Relaxed structures from a DFT study of interstitial H at the (112)[1-10] symmetric tilt grain boundary in θ-CuAl2

They can include metastable forms and reference structures, such as a clean host or a free molecule. Learned potentials proposed many of the starting structures, and made any amorphous part.

A periodic cell (Al92Cu46H), relaxed in r2SCAN with the first 26 atoms held:
139
Lattice="8.4873 4.8752 0 0 9.7504 0 0 0 24.1337" pbc="T T T"
Cu 2.206 10.492 0.028
Al 5.259 6.214 0.235
Cu 5.397 8.657 0.212
Al 5.373 11.349 0.301
Al 1.018 3.475 0.866
Al 1.043 8.431 1.056
Cu 7.33 7.245 1.544
Cu 3.241 7.186 1.645
Cu 7.439 12.091 1.563
Cu 3.236 2.311 1.651
Al 3.938 4.649 1.85
Al 6.684 4.675 1.794
Al 3.839 9.618 1.832
Al 6.823 9.653 1.849
Cu 1.075 7.252 22.241
Cu 5.279 7.357 22.188
Al 4.603 9.841 22.171
Cu 5.276 12.266 22.185
Cu 1.073 2.346 22.286
Al 7.438 8.477 22.813
Al 7.352 13.242 23.09
Al 3.236 3.047 23.456
Al 3.141 7.976 23.458
Al 8.261 5.855 23.911
Al 8.46 10.733 23.936
Cu 2.489 5.522 24.067
Al 1.086 1.107 2.404
Al 1.13 5.882 2.392
Al 5.32 7.293 3.084
Al 5.345 12.127 3.072
Cu 7.451 6.039 3.739
Al 2.424 3.535 3.826
Cu 3.227 6.002 3.812
Al 2.439 8.406 3.825
Al 8.25 8.426 3.783
Cu 3.219 10.895 3.831
Cu 7.49 10.928 3.792
Al 8.252 13.328 3.767
Al 5.351 4.732 4.46
Al 5.343 9.614 4.462
Al 1.091 1.238 5.206
Al 1.113 6.085 5.217
Cu 7.482 4.843 5.843
Al 6.66 7.301 5.817
Al 4.029 2.397 5.868
Cu 3.23 4.808 5.91
Al 3.969 7.25 5.897
Cu 3.211 9.695 5.904
Cu 7.464 9.712 5.86
Al 6.716 12.159 5.864
Al 1.1 3.574 6.528
Al 1.101 8.406 6.507
Al 5.351 4.898 7.293
Al 5.353 9.778 7.303
Al 8.091 6.147 7.869
Cu 7.492 8.521 7.95
Al 2.613 10.965 7.947
Al 8.272 10.995 7.929
Cu 7.479 13.377 7.949
Cu 3.207 3.617 8.011
Al 2.461 6.055 8.008
Cu 3.225 8.473 7.993
H 1.081 0.877 8.578
Al 5.35 7.234 8.625
Al 5.362 12.128 8.632
Al 1.102 8.454 9.292
Al 1.086 3.76 9.384
Al 6.735 9.862 9.846
Al 6.74 4.945 9.873
Al 3.923 9.691 10.034
Cu 3.197 2.359 10.135
Al 3.9 4.779 10.112
Cu 3.226 7.241 10.143
Cu 7.435 7.353 10.162
Cu 7.413 12.251 10.248
Al 1.062 6.131 10.883
Al 1.159 1.461 11.201
Al 5.376 6.645 11.405
Al 5.239 11.588 11.398
Al 0.244 8.803 11.826
Al 8.43 8.764 11.904
Cu 5.927 9.125 11.999
Cu 6.3 4.121 12.122
Cu 3.134 5.966 12.317
Al 3.229 8.408 12.319
Al 3.128 3.292 12.388
Al 7.449 11.159 12.941
Al 7.425 6.18 13.201
Cu 1.042 2.538 13.639
Cu 1.148 7.386 13.605
Cu 5.242 7.44 13.723
Cu 5.243 12.31 13.734
Al 1.637 4.98 13.899
Al 4.663 5.003 13.929
Al 1.8 9.947 13.882
Al 4.53 9.979 13.945
Al 7.343 8.758 14.487
Al 7.4 13.494 14.492
Al 3.14 2.499 15.164
Al 3.16 7.325 15.159
Cu 1.034 8.58 15.818
Al 0.234 1.298 15.855
Cu 0.999 3.699 15.865
Cu 5.266 3.726 15.921
Al 0.239 6.196 15.857
Al 6.046 6.22 15.917
Cu 5.252 8.618 15.898
Al 6.064 11.088 15.909
Al 3.136 5.013 16.542
Al 3.135 9.885 16.54
Al 7.373 8.53 17.303
Al 7.391 13.399 17.298
Al 1.784 2.465 17.942
Cu 1.017 4.907 17.939
Al 1.776 7.343 17.935
Cu 1.013 9.779 17.919
Cu 5.256 4.933 17.984
Al 4.485 7.375 17.979
Cu 5.258 9.816 17.987
Al 4.486 12.247 17.982
Al 7.384 6.182 18.597
Al 7.387 11.057 18.604
Al 3.137 4.851 19.377
Al 3.131 9.726 19.364
Cu 1.006 1.23 20.017
Al 0.205 3.608 19.998
Cu 1.005 6.11 20.018
Al 0.219 8.495 20.003
Al 6.043 3.679 20.06
Cu 5.262 6.147 20.059
Al 6.031 8.562 20.071
Cu 5.261 11.01 20.075
Al 3.128 2.498 20.693
Al 3.132 7.388 20.687
Al 7.386 5.939 21.381
Al 7.396 10.926 21.404
Al 1.727 4.746 21.912
Al 1.756 9.654 21.925
Al 4.544 4.926 22.081

A periodic cell (Al92Cu46H), relaxed in r2SCAN with the first 26 atoms held:
139
Lattice="8.4873 4.8752 0 0 9.7504 0 0 0 24.1337" pbc="T T T"
Cu 2.206 10.492 0.028
Al 5.259 6.214 0.235
Cu 5.397 8.657 0.212
Al 5.373 11.349 0.301
Al 1.018 3.475 0.866
Al 1.043 8.431 1.056
Cu 7.33 7.245 1.544
Cu 3.241 7.186 1.645
Cu 7.439 12.091 1.563
Cu 3.236 2.311 1.651
Al 3.938 4.649 1.85
Al 6.684 4.675 1.794
Al 3.839 9.618 1.832
Al 6.823 9.653 1.849
Cu 1.075 7.252 22.241
Cu 5.279 7.357 22.188
Al 4.603 9.841 22.171
Cu 5.276 12.266 22.185
Cu 1.073 2.346 22.286
Al 7.438 8.477 22.813
Al 7.352 13.242 23.09
Al 3.236 3.047 23.456
Al 3.141 7.976 23.458
Al 8.261 5.855 23.911
Al 8.46 10.733 23.936
Cu 2.489 5.522 24.067
Al 1.082 1.109 2.405
Al 1.124 5.882 2.394
Al 5.32 7.299 3.082
Al 5.343 12.134 3.074
Cu 7.446 6.045 3.741
Al 2.418 3.544 3.818
Cu 3.222 6.01 3.808
Al 2.432 8.413 3.817
Al 8.247 8.434 3.783
Cu 3.217 10.906 3.827
Cu 7.481 10.936 3.796
Al 8.249 13.334 3.77
Al 5.342 4.74 4.46
Al 5.346 9.617 4.461
Al 1.087 1.237 5.211
Al 1.106 6.105 5.218
Cu 7.465 4.848 5.847
Al 3.994 2.394 5.893
Cu 3.214 4.818 5.897
Al 3.986 7.264 5.882
Al 6.703 7.289 5.855
Cu 3.221 9.711 5.885
Cu 7.464 9.729 5.865
Al 6.701 12.176 5.877
Al 1.101 3.576 6.522
Al 1.081 8.453 6.492
Al 5.349 4.927 7.28
Al 5.344 9.802 7.296
Al 8.258 6.139 7.905
Cu 7.482 8.518 7.938
Al 8.256 11.031 7.931
Cu 3.242 3.639 8
Al 2.438 6.097 7.953
Cu 3.214 8.504 7.953
Al 2.445 10.973 7.969
Cu 7.437 13.438 7.987
Al 5.348 7.271 8.566
Al 5.357 12.128 8.631
Al 1.116 8.659 9.234
Al 1.077 3.649 9.309
Al 6.744 9.857 9.838
Al 3.952 9.714 9.978
Cu 3.232 2.36 10.125
Al 3.599 4.824 10.127
Al 7.088 4.964 10.084
Cu 3.197 7.303 10.112
Cu 7.398 7.38 10.181
Cu 7.441 12.233 10.221
H 5.331 4.922 10.563
Al 1.064 6.095 10.697
Al 1.161 1.386 11.029
Al 5.314 6.686 11.309
Al 5.27 11.554 11.417
Al 0.472 8.682 11.792
Al 0.035 3.891 11.867
Cu 6.026 9.128 12.037
Cu 6.608 3.841 12.273
Cu 3.118 5.999 12.342
Al 3.288 8.442 12.307
Al 3.123 3.25 12.393
Al 7.444 6.126 13.04
Al 7.504 11.127 12.983
Cu 1.042 2.493 13.612
Cu 1.21 7.349 13.654
Cu 5.266 7.391 13.679
Al 4.75 4.962 13.846
Cu 5.24 12.278 13.759
Al 1.661 4.94 13.921
Al 1.85 9.934 13.896
Al 4.573 9.951 13.956
Al 7.36 8.685 14.453
Al 7.434 13.502 14.586
Al 3.138 2.475 15.171
Al 3.207 7.289 15.173
Al 0.24 1.268 15.847
Cu 1.07 8.558 15.834
Cu 0.994 3.668 15.863
Cu 5.265 3.716 15.922
Al 0.25 6.176 15.862
Al 6.048 6.187 15.902
Cu 5.275 8.585 15.889
Al 6.077 11.072 15.922
Al 3.14 4.981 16.546
Al 3.153 9.864 16.547
Al 7.377 8.51 17.295
Al 7.397 13.386 17.334
Al 1.786 2.447 17.942
Cu 1.02 4.889 17.938
Al 1.79 7.325 17.946
Cu 1.025 9.763 17.928
Cu 5.26 4.917 17.991
Al 4.498 7.359 17.973
Cu 5.265 9.801 17.982
Al 4.486 12.235 17.986
Al 7.391 6.171 18.597
Al 7.392 11.036 18.604
Al 3.139 4.839 19.38
Al 3.14 9.717 19.369
Cu 1.01 1.222 20.02
Al 0.21 3.598 19.998
Cu 1.007 6.098 20.019
Al 0.225 8.485 20.008
Al 6.046 3.671 20.064
Cu 5.265 6.142 20.059
Al 6.034 8.556 20.07
Cu 5.266 11 20.076
Al 3.131 2.49 20.696
Al 3.133 7.379 20.69
Al 7.388 5.942 21.381
Al 7.397 10.926 21.405
Al 1.727 4.743 21.915
Al 1.756 9.653 21.929
Al 4.545 4.925 22.082

A periodic cell (Al92Cu46H), relaxed in r2SCAN with the first 26 atoms held:
139
Lattice="8.4873 4.8752 0 0 9.7504 0 0 0 24.1337" pbc="T T T"
Cu 2.206 10.492 0.028
Al 5.259 6.214 0.235
Cu 5.397 8.657 0.212
Al 5.373 11.349 0.301
Al 1.018 3.475 0.866
Al 1.043 8.431 1.056
Cu 7.33 7.245 1.544
Cu 3.241 7.186 1.645
Cu 7.439 12.091 1.563
Cu 3.236 2.311 1.651
Al 3.938 4.649 1.85
Al 6.684 4.675 1.794
Al 3.839 9.618 1.832
Al 6.823 9.653 1.849
Cu 1.075 7.252 22.241
Cu 5.279 7.357 22.188
Al 4.603 9.841 22.171
Cu 5.276 12.266 22.185
Cu 1.073 2.346 22.286
Al 7.438 8.477 22.813
Al 7.352 13.242 23.09
Al 3.236 3.047 23.456
Al 3.141 7.976 23.458
Al 8.261 5.855 23.911
Al 8.46 10.733 23.936
Cu 2.489 5.522 24.067
Al 1.087 1.106 2.405
Al 1.128 5.879 2.391
Al 5.32 7.289 3.087
Al 5.342 12.123 3.073
Cu 7.451 6.035 3.737
Al 2.419 3.529 3.826
Cu 3.225 5.996 3.814
Al 2.435 8.401 3.821
Al 8.252 8.422 3.776
Cu 3.216 10.891 3.838
Cu 7.487 10.928 3.792
Al 8.252 13.324 3.762
Al 5.341 4.727 4.456
Al 5.343 9.61 4.457
Al 1.087 1.214 5.212
Al 1.113 6.082 5.217
Cu 7.461 4.83 5.832
Al 6.694 7.275 5.837
Cu 7.462 9.708 5.849
Al 3.987 2.367 5.916
Cu 3.22 4.791 5.911
Al 3.99 7.231 5.888
Cu 3.223 9.68 5.902
Al 6.687 12.153 5.851
Al 1.097 3.551 6.527
Al 1.097 8.431 6.499
Al 5.341 4.873 7.286
Al 5.353 9.773 7.298
Al 8.24 6.119 7.878
Cu 7.469 8.511 7.923
Al 8.287 11.008 7.886
Cu 7.474 13.373 7.929
Cu 3.214 3.596 8.03
Al 2.464 6.049 8
Cu 3.234 8.449 7.967
Al 2.452 10.915 7.988
Al 5.355 7.213 8.589
Al 5.352 12.101 8.636
Al 1.057 3.823 9.301
Al 1.102 8.515 9.266
Al 6.676 4.955 9.817
Al 4.087 9.648 9.947
Al 6.838 9.89 9.86
Al 3.842 4.78 10.137
Cu 3.216 7.257 10.129
Cu 3.203 2.317 10.16
Cu 7.384 7.395 10.154
Cu 7.413 12.286 10.22
Al 0.945 1.217 10.469
Al 1.056 6.166 10.867
H 2.402 1.702 11.405
Al 5.352 6.649 11.393
Al 5.294 11.569 11.406
Al 0.25 8.807 11.822
Al 0.075 3.833 11.875
Cu 6.044 9.093 12.003
Cu 6.301 4.156 12.095
Cu 3.128 6.013 12.334
Al 3.246 8.45 12.285
Al 3.158 3.324 12.428
Al 7.484 11.13 12.97
Al 7.513 6.223 13.074
Cu 1.162 7.398 13.595
Cu 1.057 2.586 13.726
Cu 5.261 7.451 13.713
Cu 5.273 12.334 13.725
Al 1.67 4.998 13.931
Al 4.685 5.032 13.922
Al 1.807 9.984 13.864
Al 4.571 9.991 13.912
Al 7.367 8.741 14.478
Al 7.416 13.541 14.471
Al 3.173 7.348 15.141
Al 3.156 2.513 15.168
Cu 1.046 8.601 15.806
Al 0.24 1.318 15.856
Cu 1.008 3.729 15.902
Cu 5.279 3.745 15.912
Al 0.244 6.222 15.866
Al 6.062 6.238 15.907
Cu 5.265 8.635 15.886
Al 6.07 11.103 15.899
Al 3.15 5.044 16.546
Al 3.144 9.903 16.525
Al 7.375 8.55 17.308
Al 7.406 13.413 17.288
Al 1.786 7.364 17.935
Cu 1.024 9.794 17.917
Al 1.795 2.478 17.957
Cu 1.024 4.928 17.951
Cu 5.268 4.945 17.98
Al 4.496 7.386 17.97
Cu 5.262 9.83 17.979
Al 4.495 12.261 17.973
Al 7.394 6.196 18.592
Al 7.391 11.076 18.605
Al 3.147 4.861 19.381
Al 3.135 9.73 19.358
Cu 1.01 1.236 20.018
Al 0.208 3.616 20.003
Cu 1.012 6.12 20.021
Al 0.224 8.504 19.998
Al 6.047 3.684 20.059
Cu 5.269 6.154 20.057
Al 6.034 8.569 20.067
Cu 5.264 11.015 20.072
Al 3.131 2.503 20.692
Al 3.137 7.395 20.689
Al 7.388 5.937 21.38
Al 7.398 10.928 21.403
Al 1.727 4.749 21.916
Al 1.762 9.657 21.923
Al 4.544 4.927 22.079

A periodic cell (Al92Cu46H), relaxed in r2SCAN with the first 26 atoms held:
139
Lattice="8.4873 4.8752 0 0 9.7504 0 0 0 24.1337" pbc="T T T"
Cu 2.206 10.492 0.028
Al 5.259 6.214 0.235
Cu 5.397 8.657 0.212
Al 5.373 11.349 0.301
Al 1.018 3.475 0.866
Al 1.043 8.431 1.056
Cu 7.33 7.245 1.544
Cu 3.241 7.186 1.645
Cu 7.439 12.091 1.563
Cu 3.236 2.311 1.651
Al 3.938 4.649 1.85
Al 6.684 4.675 1.794
Al 3.839 9.618 1.832
Al 6.823 9.653 1.849
Cu 1.075 7.252 22.241
Cu 5.279 7.357 22.188
Al 4.603 9.841 22.171
Cu 5.276 12.266 22.185
Cu 1.073 2.346 22.286
Al 7.438 8.477 22.813
Al 7.352 13.242 23.09
Al 3.236 3.047 23.456
Al 3.141 7.976 23.458
Al 8.261 5.855 23.911
Al 8.46 10.733 23.936
Cu 2.489 5.522 24.067
Al 1.086 1.108 2.406
Al 1.13 5.88 2.39
Al 5.321 7.286 3.083
Al 5.346 12.122 3.074
Cu 7.451 6.034 3.74
Al 2.422 3.527 3.822
Cu 3.227 5.997 3.813
Al 2.44 8.4 3.823
Al 8.251 8.419 3.779
Cu 3.219 10.888 3.831
Cu 7.491 10.922 3.793
Al 8.255 13.32 3.764
Al 5.347 4.727 4.455
Al 5.349 9.604 4.459
Al 1.095 1.209 5.214
Al 1.114 6.082 5.219
Cu 7.469 4.828 5.835
Al 3.996 2.365 5.899
Cu 3.226 4.792 5.9
Al 3.995 7.239 5.891
Al 6.705 7.26 5.855
Cu 3.231 9.68 5.897
Cu 7.468 9.695 5.854
Al 6.696 12.147 5.856
Al 1.1 3.55 6.524
Al 1.102 8.43 6.51
Al 5.351 4.891 7.279
Al 5.355 9.759 7.297
Al 8.265 6.104 7.927
Cu 7.477 8.48 7.931
Al 8.276 10.995 7.89
Cu 7.475 13.379 7.929
Cu 3.23 3.595 7.993
Al 2.464 6.056 7.962
Cu 3.228 8.469 7.98
Al 2.456 10.932 7.983
Al 5.353 7.221 8.615
Al 5.358 12.109 8.617
Al 1.093 3.608 9.318
Al 1.093 8.723 9.29
Al 6.697 4.94 9.843
Al 6.751 9.853 9.817
Al 3.958 9.684 10.02
Cu 3.232 2.334 10.118
Al 3.842 4.784 10.088
Cu 3.204 7.274 10.118
Cu 7.413 7.337 10.173
Cu 7.425 12.267 10.188
Al 1.059 6.071 10.481
Al 1.157 1.346 11.029
Al 5.341 6.645 11.395
Al 5.282 11.577 11.4
Al 0.275 8.706 11.839
Al 0.018 3.861 11.861
Cu 6.007 9.12 12.001
Cu 6.334 4.105 12.108
H 0.416 5.533 12.106
Cu 3.08 5.956 12.243
Al 3.224 8.398 12.324
Al 3.098 3.282 12.36
Al 7.472 6.196 13.082
Al 7.44 11.148 13.062
Cu 1.049 2.583 13.646
Cu 1.174 7.413 13.696
Cu 5.256 7.454 13.716
Cu 5.232 12.341 13.729
Al 4.686 5.029 13.872
Al 1.803 9.982 13.864
Al 4.552 9.991 13.913
Al 1.807 5.009 14.035
Al 7.365 8.727 14.463
Al 7.407 13.555 14.49
Al 3.144 2.514 15.153
Al 3.186 7.361 15.197
Al 0.23 1.32 15.845
Cu 1.04 8.622 15.838
Cu 0.997 3.702 15.892
Cu 5.27 3.754 15.908
Al 0.228 6.221 15.856
Al 6.045 6.234 15.897
Cu 5.265 8.644 15.887
Al 6.058 11.113 15.897
Al 3.142 9.916 16.541
Al 3.145 5.027 16.556
Al 7.371 8.547 17.298
Al 7.39 13.421 17.3
Cu 1.017 4.929 17.942
Al 1.775 7.365 17.946
Cu 1.012 9.8 17.927
Al 1.791 2.48 17.953
Cu 5.255 4.949 17.978
Al 4.492 7.396 17.969
Cu 5.262 9.834 17.982
Al 4.491 12.263 17.974
Al 7.381 6.202 18.597
Al 7.387 11.075 18.602
Al 3.135 4.855 19.385
Al 3.133 9.74 19.361
Cu 1.004 1.241 20.019
Al 0.204 3.619 19.999
Cu 1.004 6.12 20.021
Al 0.215 8.505 20.007
Al 6.038 3.688 20.057
Cu 5.257 6.157 20.054
Al 6.032 8.571 20.07
Cu 5.262 11.018 20.074
Al 3.128 2.505 20.695
Al 3.13 7.398 20.684
Al 7.381 5.939 21.381
Al 7.395 10.926 21.406
Al 1.725 4.748 21.915
Al 1.758 9.658 21.924
Al 4.538 4.93 22.079

A slab (Al92Cu46H), relaxed in r2SCAN with the first 26 atoms held:
139
Lattice="8.4873 4.8752 0 0 9.7504 0 0 0 36.73" pbc="T T F"
Al 4.653 9.861 16.33
Cu 5.326 12.283 16.344
Cu 1.134 2.365 16.442
Cu 1.128 7.278 16.404
Cu 5.34 7.372 16.353
Al 7.498 8.501 16.944
Al 7.402 13.268 17.236
Al 3.289 3.054 17.622
Al 3.202 7.982 17.62
Al 0.022 5.878 18.091
Al 8.321 5.877 18.073
Cu 2.542 5.522 18.235
Cu 2.274 10.495 18.33
Al 5.314 6.227 18.544
Cu 5.461 8.673 18.502
Al 5.428 11.358 18.605
Al 1.071 3.484 19.176
Al 1.094 8.432 19.334
Cu 7.394 7.242 19.864
Cu 7.496 12.094 19.878
Cu 3.29 2.313 19.969
Cu 3.291 7.186 19.957
Al 6.75 4.679 20.083
Al 3.899 9.619 20.14
Al 6.899 9.654 20.135
Al 3.986 4.658 20.159
H 3.224 8.462 4.92
Al 3.202 8.268 6.497
Al 3.198 3.499 7.035
Cu 3.194 6.028 7.462
Al 7.56 6.23 7.539
Al 7.314 11.101 7.531
Al 1.083 4.945 7.618
Al 5.3 4.949 7.657
Cu 1.135 7.422 7.85
Cu 1.135 2.521 7.925
Cu 5.261 7.428 7.87
Cu 5.261 12.276 7.939
Al 1.731 9.91 7.967
Al 4.652 9.914 7.993
Al 7.376 8.64 8.621
Al 7.503 13.508 8.611
Al 3.2 7.447 9.446
Al 3.203 2.386 9.479
Cu 1.084 3.776 10.003
Cu 5.323 3.782 10.026
Al 0.33 6.215 10.022
Al 6.069 6.232 10.05
Al 0.319 1.337 10.071
Cu 1.061 8.619 10.051
Cu 5.33 8.63 10.082
Al 6.083 11.098 10.09
Al 3.201 5.038 10.635
Al 3.193 9.854 10.732
Al 7.443 8.574 11.453
Al 7.435 13.448 11.453
Al 1.838 2.511 12.101
Cu 1.084 4.945 12.09
Cu 5.308 4.959 12.12
Al 1.831 7.385 12.109
Al 4.55 7.4 12.136
Cu 1.065 9.823 12.129
Al 4.559 12.282 12.123
Cu 5.32 9.841 12.168
Al 7.438 6.224 12.757
Al 7.442 11.096 12.76
Al 3.195 4.868 13.52
Al 3.192 9.748 13.543
Cu 1.064 1.272 14.19
Al 0.259 3.647 14.15
Al 6.096 3.707 14.212
Cu 1.061 6.14 14.171
Cu 5.321 6.168 14.209
Al 0.266 8.526 14.177
Al 6.093 8.587 14.236
Cu 5.318 11.041 14.236
Al 3.188 2.531 14.861
Al 3.192 7.406 14.854
Al 7.437 5.954 15.546
Al 7.454 10.952 15.561
Al 1.783 4.774 16.069
Al 1.817 9.681 16.09
Al 4.597 4.947 16.239
Al 1.145 1.107 20.708
Al 1.187 5.894 20.693
Al 5.377 7.289 21.395
Al 5.403 12.125 21.386
Cu 7.51 6.038 22.041
Al 2.465 3.541 22.135
Cu 3.276 6.016 22.136
Al 2.489 8.416 22.136
Al 8.303 8.424 22.087
Cu 7.552 10.93 22.09
Al 8.314 13.327 22.068
Cu 3.272 10.902 22.158
Al 5.396 4.734 22.739
Al 5.398 9.607 22.739
Al 1.137 1.232 23.541
Al 1.155 6.107 23.55
Cu 7.526 4.835 24.131
Al 6.742 7.262 24.149
Cu 7.527 9.706 24.149
Al 6.743 12.141 24.149
Cu 3.245 4.811 24.215
Cu 3.245 9.69 24.221
Al 4.003 2.394 24.256
Al 4.003 7.267 24.25
Al 1.147 3.57 24.907
Al 1.148 8.45 24.905
Al 5.361 4.921 25.484
Al 5.361 9.794 25.486
Al 8.35 6.105 26.234
Cu 7.502 8.461 26.219
Al 8.348 10.981 26.242
Cu 7.505 13.341 26.209
Al 2.529 6.094 26.349
Cu 3.23 3.639 26.359
Cu 3.235 8.514 26.358
Al 2.533 10.969 26.354
Al 5.309 7.293 26.99
Al 5.31 12.173 26.988
Al 1.041 3.645 27.781
Al 6.476 5.004 27.845
Al 1.042 8.519 27.776
Al 6.471 9.879 27.849
Cu 7.358 7.354 28.541
Cu 7.357 12.232 28.536
Cu 3.262 2.389 28.593
Al 3.434 4.829 28.609
Cu 3.258 7.264 28.591
Al 3.433 9.702 28.616
Al 1.01 1.22 28.95
Al 1.006 6.095 28.953
Cu 5.364 3.726 29.605
Cu 5.364 8.601 29.609
Al 5.339 6.231 29.93
Al 5.341 11.106 29.937
Al 7.64 4.591 30.185
Al 7.637 9.469 30.191

A slab (Al92Cu46H), relaxed in r2SCAN with the first 26 atoms held:
139
Lattice="8.4873 4.8752 0 0 9.7504 0 0 0 36.73" pbc="T T F"
Al 4.653 9.861 16.33
Cu 5.326 12.283 16.344
Cu 1.134 2.365 16.442
Cu 1.128 7.278 16.404
Cu 5.34 7.372 16.353
Al 7.498 8.501 16.944
Al 7.402 13.268 17.236
Al 3.289 3.054 17.622
Al 3.202 7.982 17.62
Al 0.022 5.878 18.091
Al 8.321 5.877 18.073
Cu 2.542 5.522 18.235
Cu 2.274 10.495 18.33
Al 5.314 6.227 18.544
Cu 5.461 8.673 18.502
Al 5.428 11.358 18.605
Al 1.071 3.484 19.176
Al 1.094 8.432 19.334
Cu 7.394 7.242 19.864
Cu 7.496 12.094 19.878
Cu 3.29 2.313 19.969
Cu 3.291 7.186 19.957
Al 6.75 4.679 20.083
Al 3.899 9.619 20.14
Al 6.899 9.654 20.135
Al 3.986 4.658 20.159
H 3.209 7.092 5.479
Al 3.194 8.348 6.627
Cu 3.193 6.026 6.843
Al 3.195 3.467 6.878
Al 7.51 6.26 7.542
Al 7.352 11.13 7.541
Al 1.196 4.996 7.71
Al 5.173 5.006 7.747
Cu 1.132 2.56 7.897
Cu 1.104 7.439 7.855
Cu 5.286 7.452 7.872
Al 1.567 9.933 7.872
Al 4.788 9.944 7.912
Cu 5.259 12.318 7.912
Al 7.398 8.682 8.601
Al 7.473 13.554 8.593
Al 3.196 7.276 9.279
Al 3.199 2.412 9.414
Cu 1.095 3.79 10.002
Cu 5.305 3.796 10.026
Cu 1.078 8.623 10.018
Al 0.319 1.357 10.062
Al 0.33 6.227 10.051
Al 6.061 6.244 10.076
Cu 5.308 8.633 10.052
Al 6.078 11.119 10.085
Al 3.198 5.05 10.717
Al 3.191 9.828 10.657
Al 7.437 8.585 11.433
Al 7.438 13.459 11.434
Al 1.845 2.515 12.088
Cu 1.069 4.943 12.114
Cu 5.319 4.96 12.143
Al 1.838 7.386 12.103
Al 4.54 7.402 12.133
Cu 1.074 9.824 12.098
Cu 5.308 9.844 12.141
Al 4.55 12.287 12.116
Al 7.438 6.23 12.748
Al 7.439 11.102 12.754
Al 3.194 4.881 13.537
Al 3.189 9.744 13.519
Cu 1.066 1.266 14.175
Al 0.256 3.645 14.152
Al 6.096 3.706 14.213
Cu 1.054 6.146 14.184
Cu 5.326 6.173 14.223
Al 0.27 8.527 14.164
Al 6.085 8.587 14.226
Cu 5.313 11.036 14.225
Al 3.187 2.53 14.855
Al 3.192 7.408 14.854
Al 7.444 5.954 15.544
Al 7.448 10.954 15.561
Al 1.78 4.772 16.074
Al 1.818 9.682 16.083
Al 4.598 4.946 16.246
Al 1.146 1.105 20.708
Al 1.187 5.892 20.692
Al 5.377 7.29 21.395
Al 5.404 12.125 21.387
Cu 7.511 6.039 22.04
Al 2.466 3.542 22.136
Cu 3.277 6.015 22.137
Al 2.49 8.416 22.137
Al 8.304 8.424 22.086
Cu 7.553 10.93 22.089
Al 8.314 13.328 22.067
Cu 3.273 10.902 22.158
Al 5.396 4.734 22.74
Al 5.399 9.607 22.74
Al 1.138 1.23 23.54
Al 1.156 6.107 23.551
Cu 7.526 4.835 24.131
Al 6.743 7.263 24.149
Cu 7.529 9.706 24.148
Al 6.744 12.141 24.149
Cu 3.247 4.811 24.217
Cu 3.247 9.691 24.222
Al 4.005 2.394 24.256
Al 4.004 7.268 24.251
Al 1.149 3.57 24.907
Al 1.15 8.45 24.906
Al 5.363 4.919 25.487
Al 5.363 9.794 25.486
Al 8.352 6.106 26.233
Cu 7.505 8.461 26.218
Al 8.349 10.981 26.242
Cu 7.507 13.341 26.209
Al 2.531 6.095 26.35
Cu 3.232 3.638 26.36
Cu 3.237 8.514 26.36
Al 2.535 10.968 26.355
Al 5.313 7.292 26.989
Al 5.312 12.174 26.991
Al 1.044 3.644 27.781
Al 6.484 5.004 27.848
Al 1.044 8.519 27.777
Al 6.47 9.878 27.848
Cu 7.36 7.357 28.54
Cu 7.361 12.228 28.537
Cu 3.262 2.389 28.595
Al 3.441 4.829 28.607
Cu 3.262 7.264 28.59
Al 3.433 9.702 28.619
Al 1.008 1.219 28.953
Al 1.012 6.095 28.953
Cu 5.369 3.725 29.605
Cu 5.366 8.601 29.611
Al 5.345 6.23 29.931
Al 5.341 11.106 29.937
Al 7.645 4.583 30.19
Al 7.64 9.473 30.19
